Relaxed surfaces of Pt5S4 (P21/c)

Miller indices refer to the conventional cell with roughly a = 6.5 Å, b = 4.5 Å, c = 10.8 Å, beta = 101.5°. A slab's termination, or an adsorbate's site, needn't be the most stable one. Unless it was free, the lattice is the bulk crystal's, which may come from another functional.

A (001) slab with C added as an adsorbate (1 C, 20 Pt and 16 S atoms), relaxed in RPBE with the first 22 atoms held:
37
Lattice="4.5486 6.5143 0 -4.5486 6.5143 0 0 0 23.3387" pbc="T T F"
Pt -1.549 5.423 6.034
Pt 3 5.423 6.034
S -0.175 3.556 6.148
S -0.175 10.07 6.148
S -2.871 7.34 6.312
S 1.677 7.34 6.312
Pt -1.482 2.157 7.722
Pt -1.482 8.671 7.722
Pt 1.443 4.312 7.783
Pt -4.518 6.517 7.808
Pt 0.031 6.517 7.808
Pt 1.443 10.826 7.783
S 0.183 2.997 9.259
S -1.683 5.634 9.257
S 2.865 5.634 9.257
S 0.183 9.512 9.259
Pt -2.993 7.601 9.657
Pt 1.556 7.601 9.657
Pt -0.718 4.333 11.181
Pt -0.718 10.847 11.181
S -2.091 8.937 11.579
S 2.457 8.937 11.579
S 0.594 6.277 11.474
S -3.953 6.309 11.638
Pt 2.218 5.445 12.975
Pt -0.772 7.646 13.01
Pt 0.791 3.295 13.054
Pt -2.245 5.432 13.058
Pt 3.713 7.609 13.14
Pt 0.8 9.788 13.081
S -0.572 4.541 14.512
S -0.729 11.042 14.47
S 2.13 8.42 14.757
Pt 0.656 6.591 14.859
C -1.124 7.585 14.946
Pt -3.948 6.313 14.953
S -2.342 7.555 16.063

A (001) slab with C added as an adsorbate (1 C, 20 Pt and 16 S atoms), relaxed in RPBE with the first 22 atoms held:
37
Lattice="4.5486 6.5143 0 -4.5486 6.5143 0 0 0 23.3387" pbc="T T F"
Pt -1.549 5.423 6.034
Pt 3 5.423 6.034
S -0.175 3.556 6.148
S -0.175 10.07 6.148
S -2.871 7.34 6.312
S 1.677 7.34 6.312
Pt -1.482 2.157 7.722
Pt -1.482 8.671 7.722
Pt 1.443 4.312 7.783
Pt -4.518 6.517 7.808
Pt 0.031 6.517 7.808
Pt 1.443 10.826 7.783
S 0.183 2.997 9.259
S -1.683 5.634 9.257
S 2.865 5.634 9.257
S 0.183 9.512 9.259
Pt -2.993 7.601 9.657
Pt 1.556 7.601 9.657
Pt -0.718 4.333 11.181
Pt -0.718 10.847 11.181
S -2.091 8.937 11.579
S 2.457 8.937 11.579
S 0.592 6.269 11.543
S -3.962 6.301 11.578
Pt 2.261 5.384 13.008
Pt -2.25 5.47 13.046
Pt -0.691 7.604 13
Pt 3.655 7.596 13.02
Pt 0.834 9.798 13.078
Pt 0.771 3.204 13.248
S -0.615 11.082 14.48
S -0.641 4.608 14.591
C -3.09 8.333 14.622
S 2.12 8.366 14.71
Pt 0.739 6.495 14.815
Pt -3.948 6.585 14.827
S -1.499 8.417 15.151

A (001) slab (20 Pt and 16 S atoms), relaxed in RPBE with the first 22 atoms held:
36
Lattice="4.5486 6.5143 0 -4.5486 6.5143 0 0 0 23.3387" pbc="T T F"
Pt -1.549 5.423 6.034
Pt 3 5.423 6.034
S -0.175 3.556 6.148
S -0.175 10.07 6.148
S -2.871 7.34 6.312
S 1.677 7.34 6.312
Pt -1.482 2.157 7.722
Pt -1.482 8.671 7.722
Pt 1.443 4.312 7.783
Pt -4.518 6.517 7.808
Pt 0.031 6.517 7.808
Pt 1.443 10.826 7.783
S 0.183 2.997 9.259
S -1.683 5.634 9.257
S 2.865 5.634 9.257
S 0.183 9.512 9.259
Pt -2.993 7.601 9.657
Pt 1.556 7.601 9.657
Pt -0.718 4.333 11.181
Pt -0.718 10.847 11.181
S -2.091 8.937 11.579
S 2.457 8.937 11.579
S -3.958 6.3 11.58
S 0.59 6.3 11.58
Pt -2.247 5.418 13.029
Pt 2.303 5.418 13.029
Pt 0.793 3.261 13.115
Pt -0.832 7.62 13.056
Pt 3.717 7.621 13.057
Pt 0.792 9.775 13.114
S -0.598 4.593 14.524
S -0.597 11.106 14.525
S -2.453 8.376 14.688
S 2.097 8.376 14.689
Pt -3.825 6.507 14.806
Pt 0.726 6.507 14.805

A (10-2) slab (20 Pt and 16 S atoms), relaxed in RPBE:
36
Lattice="4.5486 0 0 0 15.2024 0 0 0 22.0596" pbc="T T F"
S 3.774 2.47 7.195
S 3.049 10.071 7.195
Pt 0.567 4.423 7.364
Pt 1.707 12.025 7.364
S 2.284 6.023 7.621
S 4.539 13.624 7.621
Pt 0.61 0.797 8.237
Pt 1.665 8.398 8.237
Pt 2.091 2.921 8.843
Pt 0.183 10.522 8.843
Pt 3.619 5.033 9.408
Pt 3.203 12.635 9.408
S 0.169 7.322 9.739
S 2.106 14.923 9.739
Pt 3.671 1.419 10.329
Pt 3.152 9.02 10.329
S 0.445 3.368 10.489
S 1.83 10.97 10.489
S 2.719 5.501 11.571
S 4.104 13.102 11.571
Pt 1.396 7.45 11.73
Pt 0.878 15.052 11.73
S 2.443 1.547 12.32
S 4.38 9.148 12.32
Pt 1.345 3.836 12.652
Pt 0.929 11.437 12.652
Pt 4.366 5.948 13.216
Pt 2.457 13.55 13.216
Pt 3.939 0.471 13.823
Pt 2.884 8.072 13.823
S 0.01 2.846 14.439
S 2.265 10.448 14.439
Pt 2.841 4.446 14.695
Pt 3.982 12.047 14.695
S 1.5 6.399 14.865
S 0.774 14.001 14.865

A (10-2) slab with C added as an adsorbate (1 C, 40 Pt and 32 S atoms), relaxed in RPBE with the first 36 atoms held:
73
Lattice="9.0971 0 0 0 15.2024 0 0 0 22.0596" pbc="T T F"
S 3.774 2.47 5.945
S 8.323 2.47 5.945
S 3.049 10.071 5.945
S 7.597 10.071 5.945
Pt 0.567 4.423 6.114
Pt 5.116 4.423 6.114
Pt 1.707 12.025 6.114
Pt 6.256 12.025 6.114
S 2.284 6.023 6.371
S 6.832 6.023 6.371
S 4.539 13.624 6.371
S 9.087 13.624 6.371
Pt 0.61 0.797 6.987
Pt 5.158 0.797 6.987
Pt 1.665 8.398 6.987
Pt 6.213 8.398 6.987
Pt 2.091 2.921 7.593
Pt 6.64 2.921 7.593
Pt 0.183 10.522 7.593
Pt 4.732 10.522 7.593
Pt 3.619 5.033 8.158
Pt 8.168 5.033 8.158
Pt 3.203 12.635 8.158
Pt 7.752 12.635 8.158
S 0.169 7.322 8.489
S 4.717 7.322 8.489
S 2.106 14.923 8.489
S 6.654 14.923 8.489
Pt 3.671 1.419 9.079
Pt 8.219 1.419 9.079
Pt 3.152 9.02 9.079
Pt 7.701 9.02 9.079
S 0.445 3.368 9.239
S 4.993 3.368 9.239
S 1.83 10.97 9.239
S 6.378 10.97 9.239
S 2.707 5.507 10.31
S 7.261 5.515 10.32
S 4.113 13.099 10.304
S 8.66 13.104 10.341
Pt 1.39 7.461 10.478
Pt 5.938 7.461 10.477
Pt 0.874 15.044 10.524
Pt 5.422 15.041 10.484
S 6.969 1.565 11.038
S 2.441 1.53 11.086
S 4.378 9.158 11.062
S 8.921 9.161 11.073
Pt 1.322 3.867 11.403
Pt 5.877 3.867 11.4
Pt 0.942 11.39 11.393
Pt 5.504 11.468 11.377
Pt 4.341 5.973 11.952
Pt 8.894 5.989 11.972
Pt 7.055 13.579 11.992
Pt 2.362 13.49 12.141
Pt 3.925 0.436 12.592
Pt 8.386 0.667 12.606
Pt 2.876 8.087 12.572
Pt 7.398 8.12 12.58
S 4.534 2.873 13.182
S 9.049 2.969 13.211
S 2.291 10.411 13.195
S 6.749 10.48 13.204
Pt 2.825 4.476 13.442
Pt 7.333 4.537 13.458
Pt 4.042 12.006 13.458
Pt 8.694 12.091 13.474
C 0.908 13.554 13.474
S 1.486 6.431 13.619
S 5.991 6.473 13.615
S 5.333 13.991 13.622
S 0.569 14.968 14.386

A (10-2) slab with C added as an adsorbate (1 C, 40 Pt and 32 S atoms), relaxed in RPBE with the first 36 atoms held:
73
Lattice="9.0971 0 0 0 15.2024 0 0 0 22.0596" pbc="T T F"
S 3.774 2.47 5.945
S 8.323 2.47 5.945
S 3.049 10.071 5.945
S 7.597 10.071 5.945
Pt 0.567 4.423 6.114
Pt 5.116 4.423 6.114
Pt 1.707 12.025 6.114
Pt 6.256 12.025 6.114
S 2.284 6.023 6.371
S 6.832 6.023 6.371
S 4.539 13.624 6.371
S 9.087 13.624 6.371
Pt 0.61 0.797 6.987
Pt 5.158 0.797 6.987
Pt 1.665 8.398 6.987
Pt 6.213 8.398 6.987
Pt 2.091 2.921 7.593
Pt 6.64 2.921 7.593
Pt 0.183 10.522 7.593
Pt 4.732 10.522 7.593
Pt 3.619 5.033 8.158
Pt 8.168 5.033 8.158
Pt 3.203 12.635 8.158
Pt 7.752 12.635 8.158
S 0.169 7.322 8.489
S 4.717 7.322 8.489
S 2.106 14.923 8.489
S 6.654 14.923 8.489
Pt 3.671 1.419 9.079
Pt 8.219 1.419 9.079
Pt 3.152 9.02 9.079
Pt 7.701 9.02 9.079
S 0.445 3.368 9.239
S 4.993 3.368 9.239
S 1.83 10.97 9.239
S 6.378 10.97 9.239
S 2.735 5.606 10.25
S 4.103 13.108 10.316
S 8.639 13.078 10.314
S 7.268 5.48 10.396
Pt 1.363 7.454 10.499
Pt 5.962 7.457 10.49
Pt 0.859 15.03 10.477
Pt 5.431 15.052 10.489
S 2.415 1.529 11.08
S 7.026 1.54 11.124
S 8.921 9.14 11.084
S 4.388 9.188 11.052
Pt 1.502 3.768 11.261
Pt 0.92 11.432 11.403
Pt 5.458 11.414 11.408
Pt 5.81 3.922 11.463
Pt 4.27 6.057 11.957
Pt 2.447 13.536 11.96
Pt 6.967 13.494 11.958
Pt 8.917 5.844 12.211
Pt 8.486 0.344 12.564
Pt 3.929 0.462 12.574
Pt 7.426 8.084 12.589
Pt 2.861 8.175 12.583
C 0.644 4 13.059
S 4.433 2.979 13.224
S 6.791 10.429 13.204
S 2.234 10.473 13.217
Pt 8.511 12.005 13.445
Pt 2.659 4.551 13.481
Pt 3.959 12.049 13.454
S 0.776 13.944 13.636
S 5.303 13.994 13.613
Pt 6.969 4.702 13.719
S 5.791 6.68 13.659
S 1.501 6.641 13.761
S 8.642 3.14 14.027

A (10-2) slab (40 Pt and 32 S atoms), relaxed in RPBE with the first 36 atoms held:
72
Lattice="9.0971 0 0 0 15.2024 0 0 0 22.0596" pbc="T T F"
S 3.774 2.47 5.945
S 8.323 2.47 5.945
S 3.049 10.071 5.945
S 7.597 10.071 5.945
Pt 0.567 4.423 6.114
Pt 5.116 4.423 6.114
Pt 1.707 12.025 6.114
Pt 6.256 12.025 6.114
S 2.284 6.023 6.371
S 6.832 6.023 6.371
S 4.539 13.624 6.371
S 9.087 13.624 6.371
Pt 0.61 0.797 6.987
Pt 5.158 0.797 6.987
Pt 1.665 8.398 6.987
Pt 6.213 8.398 6.987
Pt 2.091 2.921 7.593
Pt 6.64 2.921 7.593
Pt 0.183 10.522 7.593
Pt 4.732 10.522 7.593
Pt 3.619 5.033 8.158
Pt 8.168 5.033 8.158
Pt 3.203 12.635 8.158
Pt 7.752 12.635 8.158
S 0.169 7.322 8.489
S 4.717 7.322 8.489
S 2.106 14.923 8.489
S 6.654 14.923 8.489
Pt 3.671 1.419 9.079
Pt 8.219 1.419 9.079
Pt 3.152 9.02 9.079
Pt 7.701 9.02 9.079
S 0.445 3.368 9.239
S 4.993 3.368 9.239
S 1.83 10.97 9.239
S 6.378 10.97 9.239
S 2.717 5.502 10.32
S 7.265 5.502 10.32
S 4.106 13.103 10.319
S 8.654 13.103 10.32
Pt 1.395 7.451 10.48
Pt 5.944 7.452 10.48
Pt 0.878 15.052 10.479
Pt 5.428 15.052 10.48
S 2.443 1.548 11.07
S 6.992 1.548 11.071
S 4.379 9.151 11.07
S 8.928 9.15 11.07
Pt 1.341 3.84 11.402
Pt 5.89 3.84 11.402
Pt 0.933 11.44 11.401
Pt 5.48 11.441 11.402
Pt 4.361 5.953 11.966
Pt 8.91 5.953 11.966
Pt 2.458 13.553 11.966
Pt 7.009 13.553 11.967
Pt 3.941 0.475 12.572
Pt 8.491 0.475 12.574
Pt 2.88 8.077 12.573
Pt 7.429 8.077 12.573
S 0.008 2.85 13.191
S 4.555 2.85 13.19
S 2.265 10.451 13.191
S 6.812 10.45 13.19
Pt 2.836 4.45 13.446
Pt 7.385 4.45 13.446
Pt 8.533 12.047 13.445
Pt 3.984 12.053 13.447
S 1.498 6.404 13.612
S 6.047 6.403 13.612
S 0.774 14 13.612
S 5.323 14.005 13.612

A (001) slab with H added as an adsorbate (1 H, 20 Pt and 16 S atoms), relaxed in RPBE with the first 18 atoms held:
37
Lattice="4.5486 6.5143 0 -4.5486 6.5143 0 0 0 23.3387" pbc="T T F"
Pt -1.549 5.423 6.034
Pt 3 5.423 6.034
S -0.175 3.556 6.148
S -0.175 10.07 6.148
S -2.871 7.34 6.312
S 1.677 7.34 6.312
Pt -1.482 2.157 7.722
Pt -1.482 8.671 7.722
Pt 1.443 4.312 7.783
Pt -4.518 6.517 7.808
Pt 0.031 6.517 7.808
Pt 1.443 10.826 7.783
S 0.183 2.997 9.259
S -1.683 5.634 9.257
S 2.865 5.634 9.257
S 0.183 9.512 9.259
Pt -2.993 7.601 9.657
Pt 1.556 7.601 9.657
Pt -0.724 4.353 11.176
Pt -0.721 10.842 11.174
S -3.972 6.301 11.58
S 0.581 6.319 11.575
S -2.094 8.928 11.567
S 2.461 8.933 11.58
Pt -2.267 5.416 13.022
Pt 2.288 5.423 13.005
Pt -0.803 7.587 13.049
Pt 0.755 3.288 13.091
Pt 3.702 7.617 13.068
Pt 0.793 9.762 13.099
S -0.623 4.587 14.525
S -0.645 11.06 14.523
S -2.505 8.279 14.652
S 2.095 8.364 14.72
Pt -3.88 6.414 14.83
Pt 0.725 6.49 14.8
H -1.95 8.712 15.823

A (001) slab with H added as an adsorbate (1 H, 20 Pt and 16 S atoms), relaxed in RPBE with the first 18 atoms held:
37
Lattice="4.5486 6.5143 0 -4.5486 6.5143 0 0 0 23.3387" pbc="T T F"
Pt -1.549 5.423 6.034
Pt 3 5.423 6.034
S -0.175 3.556 6.148
S -0.175 10.07 6.148
S -2.871 7.34 6.312
S 1.677 7.34 6.312
Pt -1.482 2.157 7.722
Pt -1.482 8.671 7.722
Pt 1.443 4.312 7.783
Pt -4.518 6.517 7.808
Pt 0.031 6.517 7.808
Pt 1.443 10.826 7.783
S 0.183 2.997 9.259
S -1.683 5.634 9.257
S 2.865 5.634 9.257
S 0.183 9.512 9.259
Pt -2.993 7.601 9.657
Pt 1.556 7.601 9.657
Pt -0.722 4.328 11.189
Pt -0.716 10.846 11.166
S -3.957 6.302 11.582
S 0.582 6.3 11.578
S -2.095 8.934 11.576
S 2.461 8.933 11.583
Pt -2.239 5.42 13.033
Pt 2.266 5.443 12.997
Pt 0.79 3.261 13.111
Pt -0.839 7.616 13.059
Pt 3.716 7.63 13.065
Pt 0.83 9.74 13.085
S -0.551 11.163 14.421
S -0.606 4.581 14.542
S -2.439 8.381 14.727
S 2.103 8.36 14.728
Pt -3.804 6.542 14.828
Pt 0.716 6.503 14.798
H -1.087 10.518 15.501

A (001) slab with H added as an adsorbate (1 H, 20 Pt and 16 S atoms), relaxed in RPBE with the first 18 atoms held:
37
Lattice="4.5486 6.5143 0 -4.5486 6.5143 0 0 0 23.3387" pbc="T T F"
Pt -1.549 5.423 6.034
Pt 3 5.423 6.034
S -0.175 3.556 6.148
S -0.175 10.07 6.148
S -2.871 7.34 6.312
S 1.677 7.34 6.312
Pt -1.482 2.157 7.722
Pt -1.482 8.671 7.722
Pt 1.443 4.312 7.783
Pt -4.518 6.517 7.808
Pt 0.031 6.517 7.808
Pt 1.443 10.826 7.783
S 0.183 2.997 9.259
S -1.683 5.634 9.257
S 2.865 5.634 9.257
S 0.183 9.512 9.259
Pt -2.993 7.601 9.657
Pt 1.556 7.601 9.657
Pt -0.713 4.319 11.181
Pt -0.705 10.81 11.157
S -3.948 6.271 11.565
S 0.598 6.266 11.642
S -2.096 8.92 11.564
S 2.475 8.903 11.558
Pt -2.251 5.398 13.016
Pt 3.716 7.573 13.041
Pt 0.778 3.239 13.105
Pt 2.365 5.33 13.084
Pt -0.908 7.637 13.092
Pt 0.825 9.719 13.086
S -0.634 4.537 14.523
S -0.55 11.021 14.546
S -2.511 8.369 14.715
S 2.122 8.35 14.686
Pt -3.834 6.466 14.795
Pt 0.714 6.482 14.762
H 0.395 6.605 16.285

A (001) slab with S added as an adsorbate (20 Pt and 17 S atoms), relaxed in RPBE with the first 18 atoms held:
37
Lattice="4.5486 6.5143 0 -4.5486 6.5143 0 0 0 23.3387" pbc="T T F"
Pt -1.549 5.423 6.034
Pt 3 5.423 6.034
S -0.175 3.556 6.148
S -0.175 10.07 6.148
S -2.871 7.34 6.312
S 1.677 7.34 6.312
Pt -1.482 2.157 7.722
Pt -1.482 8.671 7.722
Pt 1.443 4.312 7.783
Pt -4.518 6.517 7.808
Pt 0.031 6.517 7.808
Pt 1.443 10.826 7.783
S 0.183 2.997 9.259
S -1.683 5.634 9.257
S 2.865 5.634 9.257
S 0.183 9.512 9.259
Pt -2.993 7.601 9.657
Pt 1.556 7.601 9.657
Pt -0.746 4.399 11.134
Pt -0.712 10.889 11.188
S -3.974 6.337 11.585
S 0.549 6.377 11.587
S -2.107 8.979 11.596
S 2.449 8.957 11.585
Pt 0.757 3.376 13.045
Pt -2.28 5.454 12.991
Pt 2.235 5.498 13.054
Pt -0.866 7.662 13.077
Pt 3.734 7.663 13.085
Pt 0.776 9.8 13.108
S -0.625 4.595 14.468
S -0.682 11.111 14.518
S 2.132 8.421 14.707
Pt -3.836 6.441 14.835
Pt 0.669 6.581 14.865
S -2.288 8.151 14.961
S -0.905 7.457 16.386

A (10-2) slab with H added as an adsorbate (1 H, 40 Pt and 32 S atoms), relaxed in RPBE with the first 36 atoms held:
73
Lattice="9.0971 0 0 0 15.2024 0 0 0 22.0596" pbc="T T F"
S 3.774 2.47 5.945
S 8.323 2.47 5.945
S 3.049 10.071 5.945
S 7.597 10.071 5.945
Pt 0.567 4.423 6.114
Pt 5.116 4.423 6.114
Pt 1.707 12.025 6.114
Pt 6.256 12.025 6.114
S 2.284 6.023 6.371
S 6.832 6.023 6.371
S 4.539 13.624 6.371
S 9.087 13.624 6.371
Pt 0.61 0.797 6.987
Pt 5.158 0.797 6.987
Pt 1.665 8.398 6.987
Pt 6.213 8.398 6.987
Pt 2.091 2.921 7.593
Pt 6.64 2.921 7.593
Pt 0.183 10.522 7.593
Pt 4.732 10.522 7.593
Pt 3.619 5.033 8.158
Pt 8.168 5.033 8.158
Pt 3.203 12.635 8.158
Pt 7.752 12.635 8.158
S 0.169 7.322 8.489
S 4.717 7.322 8.489
S 2.106 14.923 8.489
S 6.654 14.923 8.489
Pt 3.671 1.419 9.079
Pt 8.219 1.419 9.079
Pt 3.152 9.02 9.079
Pt 7.701 9.02 9.079
S 0.445 3.368 9.239
S 4.993 3.368 9.239
S 1.83 10.97 9.239
S 6.378 10.97 9.239
S 2.719 5.489 10.314
S 7.272 5.495 10.32
S 4.102 13.114 10.325
S 8.657 13.113 10.321
Pt 1.401 7.437 10.48
Pt 5.954 7.437 10.478
Pt 0.88 15.059 10.481
Pt 5.421 15.068 10.472
S 2.441 1.556 11.067
S 6.996 1.56 11.066
S 4.393 9.129 11.066
S 8.923 9.14 11.081
Pt 1.345 3.831 11.403
Pt 5.908 3.825 11.403
Pt 0.895 11.482 11.416
Pt 5.49 11.464 11.399
Pt 7.014 13.588 11.941
Pt 4.375 5.911 11.952
Pt 8.918 5.94 11.966
Pt 2.462 13.577 11.989
Pt 3.939 0.499 12.57
Pt 8.486 0.5 12.571
Pt 2.916 7.998 12.564
Pt 7.429 8.063 12.573
S 2.385 10.456 13.148
S 0.024 2.844 13.202
S 4.579 2.838 13.201
S 6.806 10.477 13.207
Pt 2.848 4.421 13.445
Pt 7.4 4.437 13.45
Pt 8.494 12.099 13.466
Pt 4.061 12.158 13.493
S 1.507 6.366 13.624
S 6.049 6.381 13.613
S 0.767 14.029 13.64
S 5.366 14.072 13.612
H 1.52 10.608 14.198

A (10-2) slab with H added as an adsorbate (1 H, 40 Pt and 32 S atoms), relaxed in RPBE with the first 36 atoms held:
73
Lattice="9.0971 0 0 0 15.2024 0 0 0 22.0596" pbc="T T F"
S 3.774 2.47 5.945
S 8.323 2.47 5.945
S 3.049 10.071 5.945
S 7.597 10.071 5.945
Pt 0.567 4.423 6.114
Pt 5.116 4.423 6.114
Pt 1.707 12.025 6.114
Pt 6.256 12.025 6.114
S 2.284 6.023 6.371
S 6.832 6.023 6.371
S 4.539 13.624 6.371
S 9.087 13.624 6.371
Pt 0.61 0.797 6.987
Pt 5.158 0.797 6.987
Pt 1.665 8.398 6.987
Pt 6.213 8.398 6.987
Pt 2.091 2.921 7.593
Pt 6.64 2.921 7.593
Pt 0.183 10.522 7.593
Pt 4.732 10.522 7.593
Pt 3.619 5.033 8.158
Pt 8.168 5.033 8.158
Pt 3.203 12.635 8.158
Pt 7.752 12.635 8.158
S 0.169 7.322 8.489
S 4.717 7.322 8.489
S 2.106 14.923 8.489
S 6.654 14.923 8.489
Pt 3.671 1.419 9.079
Pt 8.219 1.419 9.079
Pt 3.152 9.02 9.079
Pt 7.701 9.02 9.079
S 0.445 3.368 9.239
S 4.993 3.368 9.239
S 1.83 10.97 9.239
S 6.378 10.97 9.239
S 2.717 5.505 10.321
S 7.261 5.509 10.32
S 8.627 13.1 10.336
S 4.107 13.073 10.371
Pt 1.397 7.453 10.48
Pt 5.939 7.463 10.487
Pt 5.421 15.038 10.491
Pt 0.863 15.051 10.479
S 2.434 1.552 11.063
S 6.979 1.552 11.062
S 4.378 9.173 11.091
S 8.925 9.154 11.071
Pt 1.338 3.839 11.4
Pt 5.887 3.839 11.404
Pt 0.925 11.442 11.402
Pt 5.522 11.382 11.508
Pt 4.36 5.956 11.969
Pt 8.91 5.957 11.964
Pt 6.975 13.539 12.019
Pt 2.432 13.574 11.975
Pt 3.927 0.491 12.574
Pt 8.475 0.485 12.575
Pt 2.872 8.083 12.581
Pt 7.428 8.082 12.581
S 4.541 2.847 13.189
S 9.09 2.859 13.187
S 6.826 10.438 13.234
S 2.196 10.463 13.228
Pt 2.832 4.452 13.446
Pt 7.384 4.46 13.448
Pt 8.544 12.044 13.466
S 1.493 6.408 13.615
S 6.041 6.409 13.618
Pt 3.9 12.093 13.572
S 0.741 14.031 13.61
S 5.305 14.034 13.656
H 3.143 12.562 14.871

A (10-2) slab with S added as an adsorbate (40 Pt and 33 S atoms), relaxed in RPBE with the first 36 atoms held:
73
Lattice="9.0971 0 0 0 15.2024 0 0 0 22.0596" pbc="T T F"
S 3.774 2.47 5.945
S 8.323 2.47 5.945
S 3.049 10.071 5.945
S 7.597 10.071 5.945
Pt 0.567 4.423 6.114
Pt 5.116 4.423 6.114
Pt 1.707 12.025 6.114
Pt 6.256 12.025 6.114
S 2.284 6.023 6.371
S 6.832 6.023 6.371
S 4.539 13.624 6.371
S 9.087 13.624 6.371
Pt 0.61 0.797 6.987
Pt 5.158 0.797 6.987
Pt 1.665 8.398 6.987
Pt 6.213 8.398 6.987
Pt 2.091 2.921 7.593
Pt 6.64 2.921 7.593
Pt 0.183 10.522 7.593
Pt 4.732 10.522 7.593
Pt 3.619 5.033 8.158
Pt 8.168 5.033 8.158
Pt 3.203 12.635 8.158
Pt 7.752 12.635 8.158
S 0.169 7.322 8.489
S 4.717 7.322 8.489
S 2.106 14.923 8.489
S 6.654 14.923 8.489
Pt 3.671 1.419 9.079
Pt 8.219 1.419 9.079
Pt 3.152 9.02 9.079
Pt 7.701 9.02 9.079
S 0.445 3.368 9.239
S 4.993 3.368 9.239
S 1.83 10.97 9.239
S 6.378 10.97 9.239
S 2.718 5.493 10.314
S 7.267 5.497 10.318
S 4.11 13.115 10.319
S 8.665 13.103 10.338
Pt 1.399 7.44 10.48
Pt 5.95 7.44 10.478
Pt 0.884 15.06 10.48
Pt 5.429 15.062 10.477
S 2.442 1.556 11.069
S 6.99 1.553 11.061
S 4.385 9.137 11.068
S 8.92 9.136 11.085
Pt 1.344 3.836 11.399
Pt 5.905 3.824 11.401
Pt 0.929 11.458 11.406
Pt 5.49 11.46 11.405
Pt 4.374 5.916 11.954
Pt 8.914 5.94 11.965
Pt 2.475 13.574 11.97
Pt 7.032 13.551 11.993
Pt 3.946 0.495 12.567
Pt 8.493 0.48 12.573
Pt 2.911 8.014 12.566
Pt 7.426 8.054 12.575
S 0.022 2.845 13.194
S 4.577 2.836 13.197
S 2.359 10.437 13.16
S 6.758 10.469 13.2
Pt 2.847 4.423 13.442
Pt 7.396 4.436 13.448
Pt 4.029 12.104 13.481
Pt 8.539 12.057 13.494
S 1.505 6.367 13.622
S 6.046 6.378 13.618
S 5.359 14.049 13.629
S 0.793 14.062 13.613
S 0.964 10.768 14.702

A (001) slab with CO added as an adsorbate (1 C, 1 O, 20 Pt and 16 S atoms), relaxed in RPBE with the first 18 atoms held:
38
Lattice="4.5486 6.5143 0 -4.5486 6.5143 0 0 0 23.3387" pbc="T T F"
Pt -1.549 5.423 6.034
Pt 3 5.423 6.034
S -0.175 3.556 6.148
S -0.175 10.07 6.148
S -2.871 7.34 6.312
S 1.677 7.34 6.312
Pt -1.482 2.157 7.722
Pt -1.482 8.671 7.722
Pt 1.443 4.312 7.783
Pt -4.518 6.517 7.808
Pt 0.031 6.517 7.808
Pt 1.443 10.826 7.783
S 0.183 2.997 9.259
S -1.683 5.634 9.257
S 2.865 5.634 9.257
S 0.183 9.512 9.259
Pt -2.993 7.601 9.657
Pt 1.556 7.601 9.657
Pt -0.711 4.299 11.182
Pt -0.713 10.813 11.173
S 0.618 6.246 11.632
S -3.946 6.278 11.577
S -2.088 8.918 11.558
S 2.468 8.895 11.56
Pt 2.334 5.347 13.044
Pt -2.237 5.372 13.024
Pt 0.809 3.216 13.104
Pt -0.768 7.519 13.098
Pt 3.711 7.573 13.053
Pt 0.808 9.718 13.097
S -0.66 4.492 14.525
S -0.566 11.046 14.519
S -2.436 8.321 14.674
S 2.087 8.379 14.662
Pt -3.818 6.46 14.8
Pt 0.707 6.435 14.949
C 1.465 5.802 16.601
O 1.765 5.508 17.675

A (001) slab with CO added as an adsorbate (1 C, 1 O, 20 Pt and 16 S atoms), relaxed in RPBE with the first 18 atoms held:
38
Lattice="4.5486 6.5143 0 -4.5486 6.5143 0 0 0 23.3387" pbc="T T F"
Pt -1.549 5.423 6.034
Pt 3 5.423 6.034
S -0.175 3.556 6.148
S -0.175 10.07 6.148
S -2.871 7.34 6.312
S 1.677 7.34 6.312
Pt -1.482 2.157 7.722
Pt -1.482 8.671 7.722
Pt 1.443 4.312 7.783
Pt -4.518 6.517 7.808
Pt 0.031 6.517 7.808
Pt 1.443 10.826 7.783
S 0.183 2.997 9.259
S -1.683 5.634 9.257
S 2.865 5.634 9.257
S 0.183 9.512 9.259
Pt -2.993 7.601 9.657
Pt 1.556 7.601 9.657
Pt -0.72 4.372 11.2
Pt -0.727 10.87 11.179
S -3.99 6.336 11.615
S 0.589 6.319 11.585
S -2.109 8.963 11.579
S 2.467 8.963 11.57
Pt 2.299 5.438 13.034
Pt 0.768 3.287 13.129
Pt -2.317 5.486 13.081
Pt -0.848 7.648 13.053
Pt 3.675 7.659 13.072
Pt 0.787 9.802 13.098
S -0.634 4.632 14.542
S -0.623 11.052 14.514
S -2.397 8.404 14.697
S 2.066 8.409 14.695
Pt 0.706 6.532 14.798
Pt -3.825 6.507 14.939
C -0.077 0.505 16.61
O -0.395 0.72 17.698
